Relaxed crystal structures

K2CuTaS4 (Fddd), relaxed in r2SCAN:
{"group": "Fddd", "origin": 2, "cell": {"a": 5.545, "b": 13.193, "c": 23.228}, "sites": [["K", "16g", 0.125, 0.125, 0.4463], ["Cu", "8a", 0.125, 0.125, 0.125], ["Ta", "8b", 0.125, 0.125, 0.625], ["S", "32h", 0.1171, 0.275, 0.9305]]}

Cs3CuS2 (R-3c), relaxed in r2SCAN:
{"group": "R-3c", "cell": {"a": 9.512, "c": 17.993}, "sites": [["Cs", "18e", 0.2793, 0, 0.25], ["Cu", "6b", 0, 0, 0], ["S", "12c", 0, 0, 0.118]]}
